Relaxed surfaces of MgGeO3 (R3c)

Miller indices refer to the conventional cell with roughly a = 5.0 Å, c = 13.1 Å. A slab's termination, or an adsorbate's site, needn't be the most stable one. Unless it was free, the lattice is the bulk crystal's, which may come from another functional.

A (11-20) slab (10 Ge, 10 Mg and 30 O atoms), relaxed in r2SCAN+rVV10:
50
Lattice="5.2365 0 0 0.4959 7.2111 0 0 0 26.2815" pbc="T T F"
O 1.143 3.864 7.211
O 4.901 7.133 7.228
O 2.173 1.484 7.397
Mg 0.166 1.636 7.783
Ge 2.464 3.217 8.093
Mg 0.805 5.67 8.063
Ge 2.923 0.026 8.153
O 2.841 5.566 8.427
O 4.073 2.874 8.728
O 0.853 0.319 9.161
O 1.675 3.041 9.746
O 3.49 0.328 9.858
O 5.377 5.276 9.978
Mg 3.355 5.673 10.487
Mg 3.169 2.108 10.644
Ge 0.015 0.059 10.668
Ge 0.294 3.646 10.738
O 5.127 1.836 11.274
O 3.741 3.938 11.49
O 1.972 6.626 11.652
O 4.614 6.646 12.144
O 1.153 3.94 12.302
O 2.569 1.763 12.527
Ge 2.662 0.005 13.114
Mg 0.583 2.104 13.146
Mg 0.831 5.71 13.135
Ge 2.91 3.61 13.168
O 2.817 5.368 13.754
O 0.905 0.335 13.98
O 4.366 3.04 14.138
O 1.724 3.02 14.629
O 3.493 0.333 14.792
O 5.375 5.442 15.007
Ge 0.046 0.04 15.544
Ge 0.263 3.664 15.613
Mg 3.417 5.714 15.637
Mg 3.107 2.067 15.794
O 5.129 1.67 16.303
O 3.738 3.934 16.423
O 1.923 6.647 16.535
O 1.101 3.925 17.121
O 4.321 6.479 17.553
O 2.593 1.961 17.855
Ge 3.171 3.632 18.129
Mg 0.557 2.064 18.218
Ge 2.712 6.822 18.188
Mg 0.414 5.242 18.498
O 2.421 5.089 18.884
O 0.895 0.258 19.071
O 4.654 3.527 19.054

A (11-20) slab (16 Ge, 16 Mg and 48 O atoms), relaxed in r2SCAN+rVV10 with the first 26 atoms held:
80
Lattice="5.2365 0 0 0.4959 7.2111 0 0 0 33.7551" pbc="T T F"
O 2.766 5.344 13.756
O 0.849 0.294 14.018
O 4.301 3.009 14.139
O 1.683 3.009 14.634
O 3.468 0.294 14.755
O 5.384 5.344 15.017
Mg 3.146 2.068 15.632
Ge 5.471 3.597 15.632
Mg 3.394 5.674 15.632
Ge 5.719 7.202 15.632
O 5.136 1.739 16.247
O 3.716 3.899 16.509
O 1.931 6.614 16.63
O 4.549 6.614 17.125
O 1.097 3.899 17.246
O 2.518 1.739 17.508
Mg 0.527 2.068 18.123
Ge 2.853 3.597 18.123
Mg 0.775 5.674 18.123
Ge 3.101 7.202 18.123
O 2.766 5.344 18.739
O 0.849 0.294 19.001
O 4.301 3.009 19.122
O 1.683 3.009 19.616
O 3.468 0.294 19.737
O 5.384 5.344 19.999
O 1.094 3.835 7.214
O 4.858 7.105 7.225
O 2.121 1.452 7.398
Mg 0.117 1.607 7.789
Ge 2.413 3.184 8.095
Mg 0.758 5.642 8.067
Ge 3.375 7.209 8.148
O 2.791 5.543 8.425
O 4.021 2.844 8.729
O 0.797 0.292 9.17
O 1.621 3.009 9.748
O 3.437 0.303 9.856
O 5.326 5.245 9.978
Mg 3.302 5.656 10.488
Mg 3.113 2.077 10.646
Ge 5.196 0.033 10.676
Ge 5.479 3.619 10.74
O 5.068 1.814 11.283
O 3.683 3.916 11.481
O 1.917 6.605 11.662
O 4.559 6.618 12.137
O 1.094 3.919 12.308
O 2.503 1.744 12.53
Ge 2.854 3.602 13.143
Ge 3.105 7.192 13.121
Mg 0.526 2.06 13.161
Mg 0.775 5.694 13.153
Mg 3.144 2.06 20.594
Ge 5.472 3.602 20.612
Mg 3.394 5.694 20.602
Ge 5.723 7.192 20.634
O 5.121 1.744 21.225
O 3.712 3.919 21.447
O 1.941 6.618 21.618
O 4.535 6.605 22.093
O 1.064 3.916 22.274
O 2.45 1.814 22.472
Ge 2.861 3.619 23.015
Ge 2.578 0.033 23.079
Mg 0.495 2.077 23.11
Mg 0.684 5.656 23.268
O 2.708 5.245 23.777
O 0.818 0.303 23.9
O 4.24 3.009 24.007
O 3.415 0.292 24.586
O 1.403 2.844 25.026
O 5.409 5.543 25.33
Ge 0.757 7.209 25.607
Ge 5.031 3.184 25.66
Mg 3.376 5.642 25.688
Mg 2.735 1.607 25.966
O 4.739 1.452 26.357
O 3.713 3.835 26.542
O 2.239 7.105 26.53
